Relaxed surfaces of SnTa6C5 (P-3m1)

Miller indices refer to the conventional cell with roughly a = 3.2 Å, c = 17.0 Å. A slab's termination, or an adsorbate's site, needn't be the most stable one. Unless it was free, the lattice is the bulk crystal's, which may come from another functional.

A (01-15) slab (25 C, 5 Sn and 30 Ta atoms), relaxed in r2SCAN with the first 21 atoms held:
60
Lattice="3.1533 0 0 -1.5767 22.3048 0 0 0 24.9115" pbc="T T F"
Sn 1.577 18.961 10.983
Ta 0 13.402 11.834
C 1.577 14.973 11.769
Ta 0 16.45 11.776
C 1.577 11.806 11.918
Ta 0 10.196 12.013
Ta 0 7.093 12.113
C 1.577 8.645 12.063
C 1.577 5.484 12.208
Ta 0 0.839 12.35
Ta 0 3.888 12.292
C 1.577 2.317 12.358
Sn 0 20.633 13.143
C 0 16.645 13.928
Ta 1.577 18.122 13.936
Ta 1.577 15.074 13.993
C 0 13.478 14.078
C 0 10.317 14.222
Ta 1.577 11.868 14.173
Ta 1.577 8.765 14.272
C 0 7.156 14.367
C 1.577 11.6 7.382
C 1.577 8.445 7.529
Ta 0 12.995 7.561
C 1.577 5.293 7.69
Ta 0 9.986 7.689
C 1.577 2.181 7.847
Ta 0 6.903 7.81
Ta 0 3.749 7.946
C 0 21.314 7.982
Ta 0.001 0.621 8.121
Ta 1.577 19.937 8.346
Sn 0 17.206 8.658
C 0 13.305 9.64
Ta 1.576 14.812 9.573
Ta 1.577 11.727 9.715
Ta 1.577 8.509 9.846
C 0 10.113 9.782
C 0 6.978 9.913
C 0 3.83 10.028
Ta 1.577 5.447 9.991
C 0 0.702 10.209
Ta 1.577 2.257 10.174
Ta 0 21.502 10.264
Ta 1.577 5.552 14.401
Ta 1.577 2.484 14.55
C 0 3.988 14.511
Sn 0 0.014 15.43
Ta 0 19.66 15.83
Ta 0 16.675 16.039
Ta 0 13.554 16.182
C 1.576 18.284 16.206
Ta 0 10.398 16.321
C 1.577 15.118 16.301
C 1.577 12.01 16.448
Ta 0 7.308 16.452
Ta 0 4.308 16.618
C 1.577 8.859 16.591
C 1.577 5.733 16.74
Sn 1.577 2.001 17.734

A (0001) slab (5 C, 1 Sn and 6 Ta atoms), relaxed in r2SCAN with the first 5 atoms held:
12
Lattice="3.1533 0 0 -1.5767 2.7309 0 0 0 30.0661" pbc="T T F"
Ta 0 0 12.367
C 0 1.821 13.68
Ta 1.577 0.91 15.011
C 0 0 16.269
Ta 0 1.821 17.526
Sn 0 0 7.379
Ta 0 1.821 9.905
C 1.577 0.91 11.08
C 1.577 0.91 18.852
Ta 0 0 20.171
C 0 1.821 21.468
Ta 1.577 0.91 22.614

A (01-16) slab (30 C, 6 Sn and 36 Ta atoms), relaxed in r2SCAN:
72
Lattice="3.1533 0 0 0 24.0736 0 0 0 26.8752" pbc="T T F"
C 1.577 10.739 7.48
Ta 0 12.145 7.516
Sn 0 16.209 7.939
C 1.577 7.63 7.979
Ta 0 9.171 7.968
Ta 0 6.134 8.428
C 1.577 4.547 8.48
Ta 0 3.057 8.909
C 1.577 1.505 8.955
Ta 1.577 14.117 9.317
C 1.577 22.462 9.319
Ta 0 0.001 9.356
C 0 12.634 9.527
Ta 1.577 11.101 9.817
Ta 0 21.131 9.777
C 0 9.511 10.01
Sn 1.577 18.486 10.235
Ta 1.577 7.943 10.304
C 0 6.431 10.487
Ta 1.577 4.933 10.775
C 0 3.342 10.973
Ta 0 16.072 11.245
Ta 1.577 1.799 11.279
C 0 0.256 11.44
C 1.577 14.575 11.436
Ta 1.577 22.838 11.581
Ta 0 13.012 11.69
C 1.577 11.438 11.991
Ta 0 9.837 12.178
C 1.577 8.314 12.492
Sn 0 20.271 12.456
Ta 0 6.761 12.669
C 1.577 5.192 12.974
Ta 0 3.63 13.215
Ta 1.577 17.867 13.313
C 0 16.413 13.393
C 1.577 2.085 13.483
Ta 0 0.631 13.562
Ta 1.577 14.868 13.66
C 0 13.306 13.901
Ta 1.577 11.736 14.206
C 0 10.183 14.383
Sn 1.577 22.3 14.419
Ta 1.577 8.661 14.697
C 0 7.06 14.884
Ta 1.577 5.485 15.185
Ta 0 19.733 15.294
C 0 3.923 15.439
C 1.577 18.242 15.435
Ta 1.577 2.426 15.631
Ta 0 16.699 15.596
C 1.577 15.155 15.902
Ta 0 13.565 16.1
C 1.577 12.067 16.388
Sn 0 0.012 16.64
Ta 0 10.555 16.571
C 1.577 8.986 16.866
Ta 0 7.397 17.059
Ta 1.577 21.44 17.098
C 1.577 5.864 17.348
Ta 1.577 18.497 17.519
Ta 0 4.38 17.558
C 0 20.109 17.556
C 0 16.993 17.92
Ta 1.577 15.44 17.966
Ta 1.577 12.363 18.447
C 0 13.951 18.395
Sn 1.577 2.289 18.936
Ta 1.577 9.327 18.907
C 0 10.867 18.896
Ta 1.577 6.353 19.36
C 0 7.759 19.395

A (01-13) slab (25 C, 5 Sn and 30 Ta atoms), relaxed in r2SCAN with the first 23 atoms held:
60
Lattice="3.1533 0 0 -1.5767 19.4469 0 0 0 27.7142" pbc="T T F"
Ta 0 12.973 11.676
C 1.577 14.563 11.941
Ta 0 16.138 12.213
Ta 1.577 4.925 12.403
C 1.577 17.685 12.499
Sn 0 2.301 12.619
C 0 6.364 12.739
Ta 0 19.123 12.834
Ta 1.577 7.91 13.024
C 0 9.485 13.296
Ta 1.577 11.076 13.561
C 0 12.6 13.857
Ta 1.577 14.123 14.153
C 0 15.714 14.418
Ta 1.577 17.289 14.69
Ta 0 6.076 14.88
C 0 18.835 14.975
Sn 1.577 3.451 15.095
C 1.577 7.514 15.216
Ta 0 0.827 15.311
Ta 0 9.061 15.501
C 1.577 10.636 15.773
Ta 0 12.226 16.038
Sn -0.002 0.087 7.632
Ta 1.577 2.717 7.821
C 0 4.133 7.753
Ta 1.577 5.664 8.249
C 0.001 7.234 8.317
Ta 1.577 8.738 8.764
C 0 10.3 8.849
Ta 1.577 11.836 9.328
C 0 13.399 9.389
Ta 1.576 14.868 9.867
C 0 16.479 9.928
Ta 0.002 3.75 10.03
Sn 1.575 1.003 10.148
C 1.577 5.26 10.29
Ta 1.576 17.84 10.287
Ta 0 6.786 10.61
C 1.577 8.357 10.811
Ta 0 9.951 11.126
C 1.577 11.459 11.397
C 1.576 13.73 16.313
Ta -0.001 15.229 16.578
C 1.575 16.828 16.897
Ta -0.001 18.403 17.102
C -0.002 0.493 17.424
Ta 1.58 7.346 17.364
Ta 1.574 1.997 17.778
C 0.003 8.716 17.77
Ta 1.578 10.31 17.843
C 0.001 11.781 18.313
Sn 0.021 5.114 18.437
Ta 1.577 13.344 18.382
C -0.001 14.86 18.86
Ta 1.575 16.41 18.936
C -0.003 17.899 19.382
Ta 1.573 19.435 19.457
C 1.57 1.48 20.024
Ta -0.008 2.859 20.018

A (01-16) slab (30 C, 6 Sn and 36 Ta atoms), relaxed in r2SCAN with the first 28 atoms held:
72
Lattice="3.1533 0 0 0 24.0736 0 0 0 27.8901" pbc="T T F"
Ta 0 14.214 11.64
C 1.577 12.619 11.879
Ta 0 11.037 12.106
C 1.577 9.478 12.312
Ta 0 8.006 12.437
Ta 1.577 1.288 12.466
C 0 23.889 12.591
Ta 1.577 22.33 12.797
C 0 20.748 13.024
Ta 1.577 19.153 13.263
Sn 1.577 5.576 13.452
C 0 17.613 13.452
Ta 1.577 16.072 13.641
C 0 14.478 13.88
Ta 1.577 12.895 14.107
C 0 11.337 14.313
Ta 1.577 9.865 14.438
Ta 0 3.146 14.467
C 1.577 1.674 14.592
Ta 0 0.115 14.798
C 1.577 22.607 15.025
Ta 0 21.012 15.264
Sn 0 7.435 15.453
C 1.577 19.472 15.453
Ta 0 17.931 15.642
C 1.577 16.336 15.881
Ta 0 14.754 16.108
C 1.577 13.195 16.314
Sn 0 23.684 7.274
Ta 1.577 21.479 8.538
C 0 20.051 8.552
C 0 16.967 8.977
Ta 1.577 18.522 8.993
Sn 1.577 1.707 9.135
C 0 13.851 9.385
Ta 1.577 15.462 9.373
C 0 10.776 9.813
Ta 1.577 12.34 9.793
C 0 7.631 10.195
Ta 1.577 9.249 10.215
Ta 0 23.479 10.442
C 1.577 21.986 10.591
Ta 1.577 6.294 10.697
Ta 0 20.459 10.871
C 1.577 18.85 11.041
Ta 0 17.247 11.295
Sn 0 3.697 11.391
C 1.577 15.732 11.446
Ta 1.577 4.965 16.394
Ta 0 11.692 16.496
C 0 3.473 16.59
Ta 1.577 1.929 16.754
C 0 0.375 17.045
Ta 1.577 22.842 17.212
C 0 21.33 17.458
Sn 1.577 9.38 17.6
Ta 1.577 19.806 17.609
C 0 18.218 17.866
Ta 1.577 16.607 18.038
Ta 0 6.693 18.163
C 0 15.055 18.288
Ta 1.577 13.598 18.435
Ta 0 3.741 18.659
C 1.577 5.356 18.652
Ta 0 0.645 19.106
C 1.577 2.212 19.072
Ta 0 21.594 19.522
C 1.577 23.202 19.499
Ta 0 18.541 19.913
C 1.577 20.081 19.94
Ta 0 15.546 20.325
C 1.577 16.954 20.357

A (01-17) slab (30 C, 6 Sn and 36 Ta atoms), relaxed in r2SCAN with the first 29 atoms held:
72
Lattice="3.1533 0 0 -1.5767 26.0093 0 0 0 27.3169" pbc="T T F"
C 0 2.887 11.548
Ta 0 12.64 11.717
Sn 0 19.988 11.807
Ta 1.577 1.327 11.897
C 1.577 11.08 12.065
C 1.577 25.798 12.222
Ta 0 9.508 12.426
Ta 0 24.34 12.46
C 1.577 7.987 12.733
Ta 0 6.465 13.039
Ta 1.577 17.644 13.005
C 0 16.186 13.243
C 1.577 4.894 13.4
Ta 1.577 14.647 13.568
Ta 0 3.334 13.749
Sn 1.577 21.995 13.658
C 0 13.087 13.917
C 1.577 1.795 14.074
Ta 0 0.337 14.311
Ta 1.577 11.516 14.278
C 0 9.994 14.584
Ta 1.577 8.473 14.891
Ta 0 19.651 14.857
C 1.577 18.193 15.095
C 0 6.901 15.252
Ta 0 16.654 15.42
Sn 0 24.002 15.51
Ta 1.577 5.341 15.6
C 1.577 15.094 15.769
C 1.577 10.103 7.64
Ta 0 11.508 7.585
Sn 0 15.633 7.849
Ta 0 8.562 8.215
C 1.577 7.018 8.314
Ta 0 5.542 8.843
C 1.577 3.945 8.987
Ta 1.577 13.586 9.296
Ta 0 2.471 9.499
C 1.577 0.901 9.629
C 0 12.121 9.572
Sn 1.577 17.849 9.699
Ta 1.577 10.606 9.943
Ta 1.577 25.418 10.144
C 0 9.031 10.239
C 0 23.798 10.252
Ta 1.577 7.478 10.609
Ta 1.577 22.497 10.849
C 0 5.968 10.882
Ta 0 15.642 11.121
Ta 1.577 4.476 11.242
C 1.577 14.169 11.378
C 0 3.822 15.92
Ta 0 13.499 16.076
Ta 1.577 2.36 16.184
C 1.577 12.005 16.437
Ta 1.577 21.494 16.47
Ta 0 10.495 16.711
C 1.577 8.93 17.083
C 0 20.194 17.068
Ta 1.577 18.574 17.173
Ta 0 7.34 17.383
Sn 0 0.325 17.651
C 0 17.076 17.689
C 1.577 5.807 17.753
Ta 1.577 15.509 17.817
Ta 0 4.358 18.001
C 0 14.03 18.327
Ta 1.577 12.428 18.475
C 0 10.95 19.007
Ta 1.577 9.409 19.1
Ta 1.577 6.453 19.747
C 0 7.86 19.664

A (01-12) slab (20 C, 4 Sn and 24 Ta atoms), relaxed in r2SCAN with the first 22 atoms held:
48
Lattice="3.1533 0 0 0 18.4634 0 0 0 27.6659" pbc="T T F"
C 1.577 7.836 11.555
C 0 16.069 11.865
Ta 0 9.377 12.031
Ta 1.577 17.449 12.39
Sn 0 1.616 12.529
C 1.577 10.847 12.529
Ta 1.577 4.245 12.667
Ta 0 12.317 13.026
C 0 5.626 13.193
C 1.577 13.858 13.502
Ta 1.577 7.12 13.683
Ta 0 15.382 13.983
C 0 8.644 14.164
C 1.577 16.877 14.473
Ta 1.577 10.185 14.64
Ta 0 18.257 14.999
Sn 1.577 2.423 15.137
C 0 11.655 15.137
Ta 0 5.053 15.276
Ta 1.577 13.125 15.635
C 1.577 6.434 15.801
C 0 14.666 16.111
Ta 1.577 2.712 7.863
C 0 4.102 7.964
Ta 1.577 5.553 8.666
C 0 7.09 8.933
Ta 1.577 8.502 9.57
Sn 1.577 0.608 9.75
C 0 10.074 9.865
Ta 0 3.377 10.158
Ta 1.577 11.518 10.539
C 1.577 4.856 10.628
C 0 13.074 10.846
Ta 0 6.328 11.148
Ta 1.577 14.503 11.522
Ta 0 8 16.144
Ta 1.577 16.174 16.518
C 1.577 9.428 16.819
C 0 17.646 17.038
Ta 0 10.984 17.127
Ta 1.577 0.662 17.508
C 1.577 12.428 17.801
Sn 0 3.431 17.916
Ta 0 14 18.096
C 1.577 15.412 18.733
Ta 0 16.949 19
C 1.577 18.4 19.702
Ta 0 1.327 19.803

A (0001) slab (10 C, 2 Sn and 12 Ta atoms), relaxed in r2SCAN:
24
Lattice="3.1533 0 0 0 5.4617 0 0 0 32.5371" pbc="T T F"
Sn 0 5.453 7.57
Ta 0 1.861 9.902
Ta 1.577 4.513 9.917
C 1.577 0.91 11.047
C 0 3.647 11.107
Ta 0 0.007 12.358
Ta 1.577 2.732 12.373
C 0 1.82 13.683
C 1.577 4.554 13.677
Ta 1.577 0.908 15.012
Ta 0 3.64 15.01
C 1.577 2.732 16.269
C 0 5.46 16.268
Ta 0 1.823 17.525
Ta 1.577 4.553 17.527
C 1.577 0.911 18.854
C 0 3.639 18.86
Ta 1.577 2.724 20.179
Ta 0 5.461 20.164
C 1.577 4.546 21.43
C 0 1.821 21.49
Ta 1.577 0.87 22.635
Ta 0 3.679 22.62
Sn 1.577 2.739 24.967
